Relaxed surfaces of Sc4Zr3O12 (P-1)

Miller indices refer to the conventional cell with roughly a = 6.2 Å, b = 6.2 Å, c = 12.4 Å, alpha = 99.4°, beta = 99.4°, gamma = 99.7°. A slab's termination, or an adsorbate's site, needn't be the most stable one. Unless it was free, the lattice is the bulk crystal's, which may come from another functional.

A (112) slab (96 O, 32 Sc and 24 Zr atoms), relaxed in r2SCAN:
152
Lattice="9.4505 0 0 -0.0396 16.2172 0 0 0 25.8705" pbc="T T F"
O 7.802 10.306 7.626
O 8.317 13.651 7.645
O 2.893 2.117 7.691
O 0.453 4.513 7.675
O 3.689 5.454 7.662
O 5.193 12.561 7.694
O 8.998 1.049 8.043
O 6.323 3.036 8.027
O 1.221 7.942 8.042
O 4.309 9.197 8.004
O 1.662 11.107 8.041
O 5.988 16.051 8.119
Sc 8.342 3.13 8.413
Zr 2.376 4.041 8.359
Sc 3.329 7.416 8.377
Sc 3.81 11.161 8.446
Zr 7.083 12.117 8.361
Sc 4.866 1.63 8.506
Zr 0.17 9.765 8.46
Zr 7.924 15.473 8.47
Zr 1.577 0.824 8.829
Sc 5.578 4.904 8.762
Zr -0.004 6.315 8.811
Sc 6.272 8.882 8.805
Sc 0.948 13.029 8.849
Sc 4.691 14.424 8.834
O 7.757 5.086 9.023
O 8.228 8.121 9.042
O 3.509 0.005 9.089
O 5.295 6.966 9.104
O 0.595 15.068 9.053
O 3.069 13.117 9.15
O 1.269 2.651 9.648
O 4.118 3.698 9.599
O 1.725 5.626 9.644
O 6.01 10.751 9.598
O 8.914 11.805 9.562
O 6.5 13.779 9.65
O 8.121 2.787 10.401
O 3.148 7.753 10.409
O 5.266 1.542 10.542
O 0.563 9.566 10.47
O 3.49 10.862 10.491
O 7.872 15.845 10.501
O 1.616 0.387 10.931
O 5.935 5.16 10.933
O 9.057 6.465 10.914
O 6.358 8.465 10.941
O 1.221 13.281 10.98
O 4.304 14.554 10.983
Sc 7.955 4.676 11.245
Zr 4.904 7.023 11.25
Sc 3.713 0.324 11.274
Sc 8.433 8.418 11.257
Zr 3.202 12.735 11.283
Sc 0.211 15.097 11.318
Zr 7.146 1.334 11.495
Zr 2.385 9.342 11.516
Zr 4.614 3.605 11.65
Sc 5.73 10.382 11.631
Sc 9.287 11.757 11.623
Sc 1.025 2.305 11.697
Sc 1.564 6.002 11.691
Zr 6.332 14.154 11.716
O 3.546 5.457 11.947
O 3.103 2.281 11.997
O 0.48 4.232 12.04
O 7.83 10.377 11.994
O 5.224 12.362 12.005
O 8.273 13.582 12.002
O 6.4 2.924 12.546
O 4.206 9.087 12.485
O 1.703 11.047 12.499
O 6.089 16.039 12.545
O 8.883 1.184 12.577
O 1.37 7.939 12.56
O 3.443 0.029 13.311
O 7.864 5.044 13.324
O 5.38 6.784 13.293
O 8.135 8.146 13.325
O 3.071 13.138 13.371
O 0.568 15.098 13.386
O 4.333 3.736 13.83
O 1.267 2.511 13.924
O 1.71 5.687 13.873
O 5.951 10.603 13.869
O 9.001 11.823 13.865
O 6.394 13.808 13.877
Sc 3.249 1.966 14.179
Zr 0.2 4.363 14.221
Sc 3.788 5.663 14.174
Zr 7.892 10.031 14.155
Sc 4.937 12.428 14.247
Sc 8.494 13.803 14.239
Zr 7.118 6.634 14.375
Zr 2.388 14.843 14.355
Zr 9.36 0.945 14.621
Sc 6.308 3.292 14.625
Sc 1.1 7.644 14.597
Sc 4.563 9.089 14.553
Zr 1.571 11.45 14.588
Sc 5.792 15.767 14.613
O 8.328 2.807 14.937
O 3.197 7.581 14.94
O 0.47 9.631 14.887
O 3.552 10.904 14.891
O 7.867 15.721 14.93
O 5.206 1.503 14.957
O 8.997 6.426 15.329
O 6.352 8.34 15.37
O 1.284 13.323 15.379
O 4.21 14.62 15.401
O 1.665 0.215 15.461
O 6.143 5.181 15.469
O 3.089 2.342 16.226
O 3.544 5.317 16.223
O 7.724 10.406 16.22
O 0.695 4.27 16.272
O 5.31 12.38 16.309
O 8.214 13.434 16.273
O 1.705 11.068 16.72
O 8.969 1.002 16.766
O 6.506 2.882 16.847
O 1.304 7.963 16.782
O 4.178 9.117 16.818
O 5.996 16.064 16.829
Zr 3.236 7.144 17.042
Sc 0.083 9.761 17.036
Sc 3.826 11.156 17.022
Zr 4.817 1.653 17.059
Sc 8.686 3.064 17.108
Sc 7.952 15.303 17.066
Sc 9.398 6.338 17.365
Zr 6.301 8.712 17.401
Sc 0.963 13.025 17.424
Zr 4.603 14.42 17.41
Sc 1.484 0.551 17.493
Zr 2.437 3.927 17.512
Sc 5.922 4.838 17.458
Zr 7.141 12.069 17.509
O 3.593 0.026 17.829
O 7.941 4.932 17.843
O 5.266 6.919 17.827
O 8.236 8.134 17.752
O 3.111 13.079 17.829
O 0.464 14.988 17.866
O 1.124 2.514 18.208
O 4.36 3.455 18.195
O 1.92 5.851 18.18
O 5.907 10.535 18.226
O 9.031 11.625 18.176
O 6.422 13.88 18.244

A (01-4) slab (96 O, 32 Sc and 24 Zr atoms), relaxed in r2SCAN:
152
Lattice="6.1652 0 0 0.0385 25.0254 0 0 0 25.6189" pbc="T T F"
O 0.432 6.253 7.504
O 3.69 18.712 7.573
O 3.433 4.569 7.665
O 3.702 15.28 7.693
O 0.494 17.167 7.683
O 0.685 2.616 7.767
O 3.579 7.731 7.894
O 3.826 12.32 7.859
O 0.577 20.339 7.924
O 0.778 24.643 7.857
O 3.463 1.069 7.984
O 0.43 13.58 7.97
Zr 2.653 16.986 8.214
Sc 5.74 4.434 8.265
Sc 5.583 1.084 8.386
O 4.992 9.8 8.387
Zr 5.592 11.779 8.433
Sc 2.482 13.725 8.379
Zr 2.603 2.986 8.514
Sc 2.307 6.243 8.473
Sc 5.753 15.489 8.525
Zr 5.525 7.676 8.55
Sc 2.862 9.555 8.634
Zr 5.514 18.806 8.555
Zr 2.583 24.31 8.564
Sc 2.479 20.284 8.74
Sc 5.947 22.139 8.727
O 1.487 11.15 9
O 4.582 23.689 9.001
O 1.298 8.228 9.07
O 4.427 20.743 9.101
O 1.879 22.36 9.054
O 4.725 2.984 9.344
O 1.39 4.558 9.409
O 1.685 15.538 9.381
O 4.533 17.057 9.436
O 5.03 5.904 9.497
O 1.952 18.457 9.493
O 5.811 0.836 10.374
O 5.382 11.816 10.432
O 2.746 13.284 10.378
O 2.374 24.497 10.519
O 2.494 2.439 10.597
O 5.57 14.858 10.569
O 2.639 6.625 10.712
O 2.89 9.659 10.658
O 5.782 19.154 10.673
O 5.369 8.19 10.775
O 5.957 22.148 10.764
Zr 1.707 11.52 11.006
O 2.371 20.636 10.969
Sc 4.87 24.088 11.082
Sc 1.336 8.121 11.192
Zr 4.558 2.473 11.321
Sc 1.453 14.97 11.326
Sc 4.49 20.663 11.263
Sc 1.729 4.406 11.425
Zr 4.519 6.308 11.398
Zr 1.723 22.645 11.377
Sc 4.72 10.066 11.515
Sc 4.788 16.777 11.466
Zr 1.525 18.728 11.451
Sc 1.347 1.033 11.596
Zr 4.506 13.457 11.596
O 3.825 4.418 11.808
O 0.715 16.873 11.867
O 0.282 2.922 11.964
O 0.401 6.001 11.994
O 3.392 15.245 12.018
O 3.488 18.311 12.014
O 0.608 10.11 12.093
O 0.754 13.073 12.137
O 3.699 22.676 12.148
O 3.982 0.645 12.164
O 3.439 11.653 12.316
O 0.486 24.184 12.298
O 1.715 7.996 13.303
O 4.707 20.491 13.321
O 4.4 6.576 13.482
O 4.546 9.539 13.526
O 1.172 19.004 13.455
O 1.494 21.999 13.471
O 1.666 1.338 13.605
O 1.762 4.404 13.6
O 4.753 13.648 13.625
O 4.872 16.727 13.655
O 4.439 2.777 13.752
O 1.329 15.231 13.811
Zr 0.648 6.192 14.023
Sc 3.807 18.616 14.023
Sc 0.434 9.583 14.104
Zr 3.629 0.921 14.168
Sc 0.366 2.872 14.153
Zr 0.635 13.341 14.221
Sc 3.425 15.243 14.194
Zr 3.469 22.029 14.242
Sc 3.701 4.68 14.293
Zr 0.596 17.176 14.298
Sc 3.818 11.528 14.427
Sc 0.702 24.011 14.356
Sc 0.323 20.587 14.536
Zr 3.447 8.129 14.613
O 2.822 24.039 14.65
O 5.95 11.46 14.844
O 5.538 0.496 14.946
O 2.515 13.024 14.907
O 5.4 22.527 14.854
O 2.264 9.99 14.961
O 2.66 17.21 15.022
O 5.749 4.791 15.05
O 2.819 20.178 15.1
O 2.408 6.365 15.241
O 5.937 7.834 15.187
O 5.509 18.813 15.245
O 3.202 1.192 16.126
O 0.124 13.745 16.122
O 0.621 2.592 16.183
O 3.469 4.112 16.238
O 3.764 15.091 16.21
O 0.429 16.666 16.275
O 3.856 11.421 16.549
O 0.765 23.931 16.518
O 3.667 8.499 16.619
O 0.611 20.986 16.618
O 3.313 22.315 16.565
Sc 5.411 22.536 16.892
Sc 2.714 24.391 16.879
Sc 2.292 10.094 16.985
Zr 5.805 0.844 17.064
Sc 5.566 4.16 17.094
Zr 5.794 11.973 17.069
Sc 2.847 13.406 17.146
Zr 2.551 16.663 17.104
Zr 2.61 20.365 17.055
Sc 2.672 5.924 17.24
Zr 5.727 7.871 17.186
O 0.162 9.849 17.232
Sc 5.737 18.565 17.233
Zr 2.501 2.663 17.405
Sc 5.579 15.215 17.354
O 4.724 6.069 17.649
O 1.691 18.58 17.635
O 1.575 11.918 17.725
O 4.615 24.335 17.695
O 1.328 7.33 17.76
O 4.415 20.032 17.762
O 4.66 2.482 17.936
O 1.452 4.369 17.926
O 4.469 17.033 17.852
O 1.464 0.937 18.046
O 1.721 15.08 17.953
O 4.722 13.396 18.115

A (1-20) slab (96 O, 32 Sc and 24 Zr atoms), relaxed in r2SCAN:
152
Lattice="12.2506 0 0 3.0292 12.4634 0 0 0 25.7676" pbc="T T F"
O 7.627 9.739 7.551
O 13.737 9.716 7.559
O 1.551 6.272 7.713
O 10.66 8.119 7.684
O 4.384 8.171 7.717
O 7.758 6.044 7.828
O 1.676 3.296 7.898
O 4.479 4.57 7.928
O 4.524 11.259 7.904
O 10.635 11.388 7.931
O 7.735 2.966 7.96
O 10.549 4.586 8.026
Zr 12.713 7.979 8.239
Sc 6.671 8 8.305
Sc 12.632 4.732 8.428
O 2.895 0.838 8.494
Zr 3.441 2.774 8.538
Zr 6.474 4.628 8.458
Sc 3.573 6.522 8.536
Zr 3.323 9.75 8.539
Sc 9.437 9.777 8.452
Sc 6.494 11.194 8.535
Zr 9.672 2.827 8.611
Sc 9.755 6.498 8.593
Sc 0.803 0.61 8.689
Zr 6.969 0.764 8.695
Sc 12.595 11.246 8.666
O 9.042 0.849 8.751
O 11.631 2.201 9.075
O 5.495 2.271 9.087
O 14.515 11.74 9.125
O 8.399 11.803 9.157
O 5.667 6.479 9.345
O 11.808 6.526 9.427
O 2.337 8.058 9.481
O 8.529 8.073 9.454
O 5.966 9.45 9.512
O 12.103 9.468 9.556
O 12.925 4.347 10.434
O 6.783 4.351 10.436
O 3.184 2.881 10.512
O 9.46 2.956 10.567
O 3.436 5.911 10.595
O 0.813 0.732 10.724
O 6.948 0.705 10.72
O 9.575 5.966 10.697
O 3.603 10.15 10.693
O 9.724 10.127 10.798
O 6.327 11.701 10.938
O 12.451 11.715 10.968
Zr 11.898 2.612 11.124
Sc 5.736 2.635 11.167
Sc 14.564 11.683 11.237
Sc 5.476 6.022 11.315
Zr 8.377 11.637 11.276
Sc 11.635 6.007 11.397
Zr 5.471 9.772 11.434
Sc 2.687 7.847 11.489
Zr 8.862 7.886 11.468
Zr 11.663 9.842 11.48
Sc 2.625 1.143 11.594
Sc 8.781 1.159 11.597
Zr 2.42 4.536 11.685
Sc 8.495 4.538 11.671
O 4.764 7.905 11.852
O 10.886 7.944 11.865
O 7.525 9.501 12.022
O 13.654 9.458 12.043
O 4.681 1.137 12.148
O 13.555 6.344 12.083
O 7.405 6.413 12.079
O 10.811 1.188 12.166
O 4.748 4.182 12.2
O 11.054 4.154 12.283
O 1.353 2.732 12.432
O 7.476 2.737 12.434
O 8.815 11.52 13.334
O 14.938 11.525 13.336
O 5.237 10.103 13.485
O 2.451 0.606 13.602
O 8.581 0.656 13.619
O 11.543 10.075 13.567
O 2.637 4.799 13.724
O 8.766 4.756 13.746
O 8.886 7.844 13.689
O 2.736 7.913 13.684
O 5.405 6.313 13.903
O 11.526 6.352 13.916
Sc 7.795 9.719 14.097
Zr 13.871 9.721 14.083
Sc 4.481 0.635 14.171
Sc 10.637 0.651 14.173
Zr 4.628 4.415 14.287
Zr 10.82 4.485 14.333
Zr 7.429 6.371 14.299
Sc 13.604 6.41 14.278
Sc 4.655 8.25 14.37
Sc 1.727 2.575 14.531
Zr 7.914 2.62 14.492
Sc 10.815 8.235 14.452
Zr 4.393 11.645 14.643
Sc 10.555 11.622 14.6
O 3.84 2.542 14.8
O 9.964 2.557 14.83
O 6.313 1.088 15.047
O 12.449 1.062 15.043
O 6.567 4.13 14.97
O 12.688 4.107 15.074
O 6.716 8.291 15.07
O 12.855 8.346 15.172
O 6.831 11.301 15.2
O 3.366 9.91 15.334
O 9.508 9.906 15.332
O 13.107 11.376 15.255
O 4.188 4.789 16.212
O 10.324 4.807 16.256
O 1.703 6.199 16.287
O 7.762 6.184 16.314
O 4.482 7.731 16.34
O 10.623 7.778 16.422
O 1.776 2.517 16.643
O 7.892 2.454 16.611
O 10.795 11.986 16.681
O 4.66 12.056 16.693
O 4.22 0.945 17.017
Zr 6.293 1.029 17.073
Sc 12.459 1.184 17.078
Sc 3.696 3.011 17.101
Sc 9.796 3.063 17.232
Zr 12.968 4.507 17.229
Sc 12.718 7.735 17.231
Sc 6.536 7.759 17.175
Zr 6.619 11.43 17.157
Zr 12.85 11.483 17.229
O 10.366 0.956 17.274
Sc 6.854 4.48 17.316
Sc 3.658 9.525 17.34
Zr 9.816 9.629 17.31
Zr 3.577 6.278 17.528
Sc 9.619 6.257 17.462
O 5.742 9.671 17.741
O 5.656 2.869 17.837
O 11.812 9.687 17.84
O 8.556 11.291 17.808
O 11.766 2.998 17.864
O 8.533 8.213 17.94
O 14.615 10.962 17.87
O 5.631 6.138 18.084
O 11.906 6.086 18.05
O 2.489 7.985 18.055
O 2.554 4.541 18.208
O 8.664 4.519 18.217

A (10-1) slab (48 O, 16 Sc and 12 Zr atoms), relaxed in r2SCAN:
76
Lattice="6.1936 0 0 -3.0445 12.4135 0 0 0 25.6844" pbc="T T F"
O 1.116 10.577 7.513
O -1.814 8.956 7.677
O 0.898 6.916 7.844
O -1.945 12.226 7.875
O 1.013 3.764 7.976
O 4.34 5.457 7.987
Sc 1.988 8.856 8.303
Sc 2.23 5.461 8.437
Sc -0.716 10.652 8.44
Sc 2.243 12.022 8.501
O -0.389 1.701 8.647
Zr 1.704 1.658 8.634
Zr 5.25 3.672 8.609
Zr -1.019 7.383 8.555
O 3.364 0.213 9.107
O 3.279 3.101 9.055
O 3.06 7.358 9.369
O 0.197 8.945 9.452
O 2.755 10.303 9.481
O 1.941 5.249 10.415
O -0.661 3.841 10.537
O 1.722 1.612 10.66
O -0.917 6.844 10.656
O -1.087 11.037 10.723
O 5.434 0.161 10.929
Sc 2.923 3.507 11.135
Zr 3.354 0.066 11.223
Zr 3.201 6.871 11.353
Zr 3.2 10.696 11.387
Sc -0.147 8.79 11.466
Sc -0.097 2.075 11.575
Sc 0.219 5.417 11.64
O 3.928 8.811 11.861
O 1.297 7.287 12.043
O 1.142 10.438 11.976
O 4.037 2.043 12.087
O 3.816 5.079 12.215
O 1.225 3.612 12.413
O 2.879 0.008 13.271
O 3.437 10.954 13.469
O 0.067 1.577 13.597
O -0.237 8.746 13.641
O -0.082 5.596 13.709
O 3.325 7.222 13.823
Sc 0.84 10.616 14.044
Sc 4.201 1.545 14.109
Sc 1.207 7.243 14.218
Zr 4.053 5.337 14.298
Zr -2.142 9.162 14.331
Sc 1.181 0.113 14.549
Zr 0.75 3.554 14.462
O 4.864 3.459 14.755
O 2.382 2.008 15.025
O 2.146 4.996 14.962
O 1.976 9.189 15.028
O 1.721 12.192 15.147
O -0.882 10.784 15.27
O 4.498 5.73 16.204
O 0.863 7.088 16.232
O -2 8.675 16.316
O 0.825 0.519 16.629
O 0.74 3.407 16.577
O 4.493 1.918 17.037
Zr 2.4 1.962 17.051
Zr 2.079 8.65 17.129
Zr 2.003 12.361 17.076
Sc 5.01 4.011 17.183
Sc 1.775 5.381 17.244
Sc -1.17 10.573 17.247
Sc -0.929 7.178 17.381
O 2.913 10.576 17.698
O 0.046 12.27 17.708
O 3.004 3.807 17.809
O 0.162 9.117 17.84
O 2.874 7.077 18.007
O -0.056 5.456 18.171
